Relaxed surfaces of SrMg4Ag2 (P42/mnm)

Miller indices refer to the conventional cell with roughly a = 8.4 Å, c = 4.8 Å. A slab's termination, or an adsorbate's site, needn't be the most stable one. Unless it was free, the lattice is the bulk crystal's, which may come from another functional.

A (211) slab (16 Ag, 32 Mg and 8 Sr atoms), relaxed in r2SCAN+rVV10:
56
Lattice="9.6374 0 0 -4.3531 11.6987 0 0 0 26.1343" pbc="T T F"
Mg 1.894 11.594 7.727
Mg 3.594 8.896 8.016
Ag 4.662 2.147 8.086
Mg 2.196 3.453 8.316
Ag -0.11 1.87 8.416
Mg 1.627 6.614 8.565
Sr 5.25 5.554 8.708
Sr -1.802 11.417 8.666
Mg -0.657 4.602 8.762
Mg -1.306 7.705 8.831
Ag 1.02 9.315 9.092
Mg 7.034 2.341 9.504
Ag 5.892 8.887 9.539
Mg 4.258 11.288 9.7
Mg 4.056 2.614 10.682
Ag 2.524 5.002 10.726
Mg 1.338 11.583 10.824
Ag 7.353 4.604 11.11
Mg 0.04 6.244 11.295
Mg -0.554 9.323 11.468
Sr 0.462 2.475 11.625
Sr 3.102 8.332 11.598
Mg 6.769 7.323 11.67
Mg -3.481 10.429 11.898
Ag 3.198 0.342 12.089
Mg 4.855 5.1 12.374
Ag 3.664 11.679 12.457
Mg 6.443 2.367 12.624
Mg 1.949 5.368 13.51
Ag 0.375 7.755 13.677
Mg 3.537 2.634 13.76
Ag 5.194 7.393 14.046
Mg -2.117 9.004 14.236
Mg 1.623 0.412 14.464
Sr -1.707 5.26 14.51
Sr 0.937 11.101 14.536
Mg 4.593 10.111 14.666
Mg 8.352 1.49 14.839
Ag 1.039 3.131 15.024
Mg 2.702 7.851 15.31
Ag 5.868 2.733 15.408
Mg 4.336 5.121 15.452
Mg -0.219 8.145 16.434
Mg 1.358 5.394 16.63
Ag -1.853 10.546 16.595
Ag 3.019 10.118 17.042
Mg 0.061 0.03 17.304
Sr 3.143 2.181 17.426
Mg -0.589 3.133 17.372
Sr 5.841 8.016 17.468
Mg 6.765 1.12 17.57
Ag -1.135 5.864 17.718
Mg 6.197 4.281 17.818
Ag 3.73 5.587 18.049
Mg 0.445 10.537 18.118
Mg 2.145 7.839 18.407

A (221) slab (20 Ag, 40 Mg and 10 Sr atoms), relaxed in r2SCAN+rVV10 with the first 21 atoms held:
70
Lattice="11.992 0 0 5.996 10.9479 0 0 0 27.6549" pbc="T T F"
Mg 4.481 0.054 11.798
Mg 7.511 0.054 11.798
Ag 5.996 2.378 12.43
Sr 11.992 7.664 12.717
Ag 11.992 2.002 13.004
Mg 10.477 4.326 13.635
Mg 13.507 4.326 13.635
Mg 2.597 1.378 13.957
Mg 9.395 1.378 13.957
Mg 8.593 6.834 13.985
Mg 15.391 6.834 13.985
Sr 5.996 9.58 13.971
Ag 9.337 9.58 13.971
Ag 14.647 9.58 13.971
Mg 4.481 3.886 14.306
Mg 7.511 3.886 14.306
Ag 5.996 6.21 14.938
Sr 5.996 0.548 15.225
Ag 11.992 5.834 15.512
Mg 10.477 8.158 16.144
Mg 13.507 8.158 16.144
Sr 11.992 0.164 7.905
Ag 5.996 5.315 8.294
Mg 4.447 7.623 8.611
Mg 7.545 7.623 8.611
Mg 3.342 4.638 8.85
Mg 8.65 4.638 8.85
Mg 9.434 10.143 8.889
Mg 14.55 10.143 8.889
Sr 5.996 1.966 8.959
Ag 2.659 1.876 9.092
Ag 9.333 1.876 9.092
Mg 10.484 7.208 9.295
Mg 13.5 7.208 9.295
Ag 11.992 9.521 9.906
Sr 11.992 3.826 10.205
Ag 5.996 9.1 10.47
Mg 1.51 0.462 11.178
Mg 10.482 0.462 11.178
Ag 9.365 5.751 11.44
Ag 14.619 5.751 11.44
Mg 8.607 8.504 11.437
Mg 15.377 8.504 11.437
Mg 3.408 3.022 11.487
Mg 8.584 3.022 11.487
Sr 5.996 5.74 11.476
Mg 9.406 5.166 16.422
Mg 14.578 5.166 16.422
Sr 11.992 2.444 16.452
Ag 3.378 2.454 16.501
Ag 8.614 2.454 16.501
Mg 8.609 10.653 16.496
Mg 15.375 10.653 16.496
Mg 4.499 7.763 16.799
Mg 7.493 7.763 16.799
Ag 5.996 10.058 17.478
Sr 5.996 4.42 17.788
Ag 11.992 9.646 18.045
Mg 4.492 0.999 18.657
Mg 7.5 0.999 18.657
Ag 8.773 6.309 18.782
Ag 15.211 6.309 18.782
Sr 11.992 6.242 18.976
Mg 9.406 9.029 19.017
Mg 14.578 9.029 19.017
Mg 2.641 3.559 19.071
Mg 9.351 3.559 19.071
Mg 1.557 0.615 19.278
Mg 10.435 0.615 19.278
Ag 11.992 2.889 19.623

A (001) slab (12 Ag, 24 Mg and 6 Sr atoms), relaxed in r2SCAN+rVV10:
42
Lattice="8.4796 0 0 0 8.4796 0 0 0 26.8499" pbc="T T F"
Mg 4.964 1.331 7.725
Mg 7.148 3.516 7.725
Mg 1.331 4.964 7.725
Mg 3.516 7.148 7.725
Sr 0 0 7.821
Ag 2.331 2.331 7.836
Ag 6.149 6.149 7.836
Mg 2.9 0.748 10.033
Ag 6.598 1.881 9.959
Mg 0.748 2.9 10.033
Sr 4.24 4.24 9.973
Mg 7.732 5.58 10.033
Ag 1.881 6.598 9.959
Mg 5.58 7.732 10.033
Sr 0 0 12.268
Mg 5.001 1.352 12.281
Ag 2.357 2.357 12.3
Mg 7.128 3.479 12.281
Mg 1.352 5.001 12.281
Ag 6.122 6.122 12.3
Mg 3.479 7.128 12.281
Ag 6.597 1.883 14.55
Ag 1.883 6.597 14.55
Mg 2.888 0.761 14.569
Mg 0.761 2.888 14.569
Sr 4.24 4.24 14.582
Mg 7.719 5.591 14.569
Mg 5.591 7.719 14.569
Mg 4.987 1.34 16.817
Mg 7.139 3.492 16.817
Mg 1.34 4.987 16.817
Mg 3.492 7.139 16.817
Sr 0 0 16.877
Ag 2.358 2.358 16.891
Ag 6.121 6.121 16.891
Ag 6.57 1.909 19.014
Sr 4.24 4.24 19.029
Ag 1.909 6.57 19.014
Mg 2.909 0.724 19.125
Mg 0.724 2.909 19.125
Mg 7.756 5.571 19.125
Mg 5.571 7.756 19.125
